Relaxed surfaces of OsO2 (Pa-3)

Miller indices refer to the conventional cell with roughly a = 4.9 Å. A slab's termination, or an adsorbate's site, needn't be the most stable one. Unless it was free, the lattice is the bulk crystal's, which may come from another functional.

A (100) slab (16 O and 8 Os atoms), relaxed in RPBE:
24
Lattice="4.9452 0 0 0 4.9452 0 0 0 24.2704" pbc="T T F"
O 2.912 2.661 7.503
O 4.291 0.448 7.619
Os 2.856 4.366 7.966
O 0.925 3.406 8.772
O 1.661 0.757 8.886
Os 2.443 2.421 9.627
Os 4.854 4.89 9.566
O 4.156 1.694 10.403
O 3.22 4.113 10.56
O 0.699 4.211 11.34
O 1.693 1.729 11.371
Os 4.905 2.476 12.095
Os 2.432 4.942 12.175
O 4.166 0.744 12.899
O 3.171 3.207 12.93
O 0.747 3.305 13.71
O 1.683 0.779 13.868
Os 4.915 0.052 14.643
Os 2.381 2.528 14.705
O 4.133 1.716 15.384
O 3.397 4.012 15.498
Os 0.383 3.052 16.304
O 1.819 2.024 16.651
O 0.439 4.756 16.768

A (100) slab with H added as an adsorbate (1 H, 32 O and 16 Os atoms), relaxed in RPBE with the first 26 atoms held:
49
Lattice="4.9452 4.9452 0 -4.9452 4.9452 0 0 0 24.2704" pbc="T T F"
O -2.034 2.661 6.253
O -2.034 7.607 6.253
O -0.654 5.394 6.369
O 4.291 5.394 6.369
Os -2.089 4.366 6.716
Os 2.856 4.366 6.716
O 0.925 3.406 7.522
O 0.925 8.351 7.522
O -3.284 5.702 7.636
O 1.661 5.702 7.636
Os -0.091 4.89 8.316
Os 4.854 4.89 8.316
Os -2.502 7.366 8.377
Os 2.443 7.366 8.377
O -0.79 1.694 9.153
O -0.79 6.639 9.153
O -1.725 4.113 9.31
O 3.22 4.113 9.31
O 1.693 1.729 10.121
O 0.699 4.211 10.09
O 1.693 6.674 10.121
O 0.699 9.156 10.09
Os -0.041 2.476 10.845
Os -0.041 7.421 10.845
Os -2.513 4.942 10.925
Os 2.432 4.942 10.925
O -1.772 3.208 11.672
O 3.167 3.207 11.694
O -0.781 5.695 11.651
O 4.182 5.684 11.651
O 0.732 3.311 12.46
O 0.755 8.239 12.463
O -3.265 5.71 12.641
O 1.683 5.736 12.603
Os -0.004 0.042 13.387
Os 2.328 2.498 13.448
Os -0.032 5.026 13.399
Os 2.397 7.473 13.44
O -0.818 1.71 14.12
O -0.84 6.703 14.157
O -1.532 4.012 14.28
O 3.254 4.117 14.274
H 2.773 4.706 14.888
Os 0.343 3.055 15.049
Os 0.422 7.943 15.094
O 1.764 2.005 15.406
O 1.904 7.007 15.438
O -4.539 4.716 15.518
O 0.487 4.784 15.491

A (100) slab with H added as an adsorbate (1 H, 32 O and 16 Os atoms), relaxed in RPBE with the first 26 atoms held:
49
Lattice="4.9452 4.9452 0 -4.9452 4.9452 0 0 0 24.2704" pbc="T T F"
O -2.034 2.661 6.253
O -2.034 7.607 6.253
O -0.654 5.394 6.369
O 4.291 5.394 6.369
Os -2.089 4.366 6.716
Os 2.856 4.366 6.716
O 0.925 3.406 7.522
O 0.925 8.351 7.522
O -3.284 5.702 7.636
O 1.661 5.702 7.636
Os -0.091 4.89 8.316
Os 4.854 4.89 8.316
Os -2.502 7.366 8.377
Os 2.443 7.366 8.377
O -0.79 1.694 9.153
O -0.79 6.639 9.153
O -1.725 4.113 9.31
O 3.22 4.113 9.31
O 1.693 1.729 10.121
O 0.699 4.211 10.09
O 1.693 6.674 10.121
O 0.699 9.156 10.09
Os -0.041 2.476 10.845
Os -0.041 7.421 10.845
Os -2.513 4.942 10.925
Os 2.432 4.942 10.925
O -0.779 5.686 11.638
O 4.166 5.698 11.641
O -1.776 3.196 11.663
O 3.172 3.208 11.676
O 0.744 3.31 12.46
O 0.738 8.249 12.497
O -3.264 5.73 12.622
O 1.687 5.728 12.623
Os -0.025 0.056 13.412
Os -0.037 5.004 13.386
Os 2.399 7.472 13.422
Os 2.377 2.54 13.457
O -0.791 1.721 14.146
O -0.823 6.664 14.094
O -1.566 4.019 14.207
O 3.394 4.024 14.25
Os 0.39 3.06 15.057
Os 0.369 7.987 15.097
O 1.836 2.058 15.413
O -4.418 4.8 15.422
O 1.845 6.994 15.383
O 0.417 4.77 15.503
H -0.293 7.613 16.541

A (100) slab (32 O and 16 Os atoms), relaxed in RPBE with the first 26 atoms held:
48
Lattice="4.9452 4.9452 0 -4.9452 4.9452 0 0 0 24.2704" pbc="T T F"
O -2.034 2.661 6.253
O -2.034 7.607 6.253
O -0.654 5.394 6.369
O 4.291 5.394 6.369
Os -2.089 4.366 6.716
Os 2.856 4.366 6.716
O 0.925 3.406 7.522
O 0.925 8.351 7.522
O -3.284 5.702 7.636
O 1.661 5.702 7.636
Os -0.091 4.89 8.316
Os 4.854 4.89 8.316
Os -2.502 7.366 8.377
Os 2.443 7.366 8.377
O -0.79 1.694 9.153
O -0.79 6.639 9.153
O -1.725 4.113 9.31
O 3.22 4.113 9.31
O 1.693 1.729 10.121
O 0.699 4.211 10.09
O 1.693 6.674 10.121
O 0.699 9.156 10.09
Os -0.041 2.476 10.845
Os -0.041 7.421 10.845
Os -2.513 4.942 10.925
Os 2.432 4.942 10.925
O -0.779 5.689 11.649
O 4.166 5.689 11.649
O -1.774 3.207 11.68
O 3.171 3.207 11.68
O 0.747 3.306 12.461
O 0.747 8.251 12.46
O -3.262 5.726 12.618
O 1.683 5.726 12.618
Os -0.029 0.054 13.393
Os -0.03 4.999 13.393
Os 2.381 2.531 13.455
Os 2.381 7.476 13.454
O -0.811 1.718 14.133
O -0.811 6.663 14.132
O -1.548 4.014 14.247
O 3.398 4.013 14.249
Os 0.384 3.055 15.055
Os 0.384 8 15.055
O 1.82 2.029 15.403
O 1.819 6.974 15.403
O -4.504 4.76 15.516
O 0.438 4.76 15.517

A (100) slab with S added as an adsorbate (32 O, 16 Os and 1 S atoms), relaxed in RPBE with the first 26 atoms held:
49
Lattice="4.9452 4.9452 0 -4.9452 4.9452 0 0 0 24.2704" pbc="T T F"
O -2.034 2.661 6.253
O -2.034 7.607 6.253
O -0.654 5.394 6.369
O 4.291 5.394 6.369
Os -2.089 4.366 6.716
Os 2.856 4.366 6.716
O 0.925 3.406 7.522
O 0.925 8.351 7.522
O -3.284 5.702 7.636
O 1.661 5.702 7.636
Os -0.091 4.89 8.316
Os 4.854 4.89 8.316
Os -2.502 7.366 8.377
Os 2.443 7.366 8.377
O -0.79 1.694 9.153
O -0.79 6.639 9.153
O -1.725 4.113 9.31
O 3.22 4.113 9.31
O 1.693 1.729 10.121
O 0.699 4.211 10.09
O 1.693 6.674 10.121
O 0.699 9.156 10.09
Os -0.041 2.476 10.845
Os -0.041 7.421 10.845
Os -2.513 4.942 10.925
Os 2.432 4.942 10.925
O -0.779 5.692 11.649
O 4.158 5.692 11.643
O -1.775 3.2 11.656
O 3.169 3.213 11.693
O 0.724 3.309 12.459
O -3.297 5.74 12.592
O 1.687 5.726 12.62
O 0.721 8.227 12.59
Os -0.025 0.056 13.392
Os -2.526 2.526 13.388
Os 2.329 2.513 13.447
Os -0.034 4.981 13.382
O -0.829 1.717 14.147
O -0.887 6.622 14.134
O -1.578 4.021 14.19
O 3.392 3.997 14.378
O 1.505 7.126 15.037
Os 0.353 3.034 15.063
O -4.299 4.667 15.203
O 1.78 1.997 15.402
Os -0.147 7.933 15.421
O 0.411 4.742 15.513
S -0.569 7.556 17.445

A (100) slab (32 O and 16 Os atoms), relaxed in RPBE with the first 26 atoms held:
48
Lattice="4.9452 4.9452 0 -4.9452 4.9452 0 0 0 24.2704" pbc="T T F"
O -2.034 2.661 6.253
O -2.034 7.607 6.253
O -0.654 5.394 6.369
O 4.291 5.394 6.369
Os -2.089 4.366 6.716
Os 2.856 4.366 6.716
O 0.925 3.406 7.522
O 0.925 8.351 7.522
O -3.284 5.702 7.636
O 1.661 5.702 7.636
Os -0.091 4.89 8.316
Os 4.854 4.89 8.316
Os -2.502 7.366 8.377
Os 2.443 7.366 8.377
O -0.79 1.694 9.153
O -0.79 6.639 9.153
O -1.725 4.113 9.31
O 3.22 4.113 9.31
O 1.693 1.729 10.121
O 0.699 4.211 10.09
O 1.693 6.674 10.121
O 0.699 9.156 10.09
Os -0.041 2.476 10.845
Os -0.041 7.421 10.845
Os -2.513 4.942 10.925
Os 2.432 4.942 10.925
O -1.764 3.204 11.649
O -0.787 5.7 11.646
O 4.138 5.709 11.63
O 3.169 3.216 11.7
O 0.718 3.32 12.454
O 0.747 8.192 12.537
O -3.299 5.688 12.644
O 1.69 5.743 12.618
Os -2.51 2.517 13.381
Os 4.929 4.928 13.406
Os -0.04 5.047 13.401
Os 2.305 2.498 13.452
O -0.872 6.706 14.113
O -0.845 1.679 14.189
O -1.531 4.013 14.22
O 3.261 4.053 14.291
Os 0.337 3.053 15.037
O 1.461 7.403 15.065
Os -0.11 8.339 15.301
O 1.711 1.923 15.363
O 0.46 4.773 15.483
O -0.116 9.07 16.837

A (100) slab with H added as an adsorbate (1 H, 32 O and 16 Os atoms), relaxed in RPBE with the first 26 atoms held:
49
Lattice="4.9452 4.9452 0 -4.9452 4.9452 0 0 0 24.2704" pbc="T T F"
O -2.034 2.661 6.253
O -2.034 7.607 6.253
O -0.654 5.394 6.369
O 4.291 5.394 6.369
Os -2.089 4.366 6.716
Os 2.856 4.366 6.716
O 0.925 3.406 7.522
O 0.925 8.351 7.522
O -3.284 5.702 7.636
O 1.661 5.702 7.636
Os -0.091 4.89 8.316
Os 4.854 4.89 8.316
Os -2.502 7.366 8.377
Os 2.443 7.366 8.377
O -0.79 1.694 9.153
O -0.79 6.639 9.153
O -1.725 4.113 9.31
O 3.22 4.113 9.31
O 1.693 1.729 10.121
O 0.699 4.211 10.09
O 1.693 6.674 10.121
O 0.699 9.156 10.09
Os -0.041 2.476 10.845
Os -0.041 7.421 10.845
Os -2.513 4.942 10.925
Os 2.432 4.942 10.925
O -1.763 3.205 11.645
O -0.787 5.708 11.636
O 4.14 5.708 11.619
O 3.166 3.202 11.687
O 0.701 3.318 12.497
O 0.751 8.196 12.539
O -3.293 5.693 12.639
O 1.692 5.744 12.618
Os -2.501 2.523 13.373
Os 2.323 2.49 13.422
Os 4.924 4.937 13.394
Os -0.031 5.049 13.408
O -0.847 1.68 14.147
O -0.857 6.711 14.119
O -1.527 4.025 14.211
O 3.259 4.049 14.272
O 1.467 7.428 15.044
Os 0.331 3.054 15.079
O 1.755 1.961 15.35
Os -0.126 8.327 15.294
O 0.532 4.816 15.414
H -0.252 2.684 16.56
O -0.117 9.04 16.837

A (100) slab with H added as an adsorbate (1 H, 32 O and 16 Os atoms), relaxed in RPBE with the first 26 atoms held:
49
Lattice="4.9452 4.9452 0 -4.9452 4.9452 0 0 0 24.2704" pbc="T T F"
O -2.034 2.661 6.253
O -2.034 7.607 6.253
O -0.654 5.394 6.369
O 4.291 5.394 6.369
Os -2.089 4.366 6.716
Os 2.856 4.366 6.716
O 0.925 3.406 7.522
O 0.925 8.351 7.522
O -3.284 5.702 7.636
O 1.661 5.702 7.636
Os -0.091 4.89 8.316
Os 4.854 4.89 8.316
Os -2.502 7.366 8.377
Os 2.443 7.366 8.377
O -0.79 1.694 9.153
O -0.79 6.639 9.153
O -1.725 4.113 9.31
O 3.22 4.113 9.31
O 1.693 1.729 10.121
O 0.699 4.211 10.09
O 1.693 6.674 10.121
O 0.699 9.156 10.09
Os -0.041 2.476 10.845
Os -0.041 7.421 10.845
Os -2.513 4.942 10.925
Os 2.432 4.942 10.925
O 4.139 5.712 11.632
O -1.773 3.198 11.658
O 3.169 3.216 11.691
O -0.771 5.698 11.654
O 0.724 3.307 12.457
O 0.729 8.191 12.534
O -3.296 5.695 12.636
O 1.687 5.728 12.641
Os 2.326 2.503 13.44
Os 4.93 4.945 13.408
Os -0.011 5.04 13.397
Os 2.39 7.437 13.364
O -0.856 6.721 14.115
O -0.873 1.731 14.204
O -1.673 4.123 14.242
O 3.262 4.068 14.297
H -2.191 4.667 14.869
Os 0.38 2.976 15.077
O 1.444 7.374 15.085
Os -0.102 8.366 15.3
O 1.815 1.936 15.391
O 0.444 4.707 15.489
O -0.108 9.097 16.841
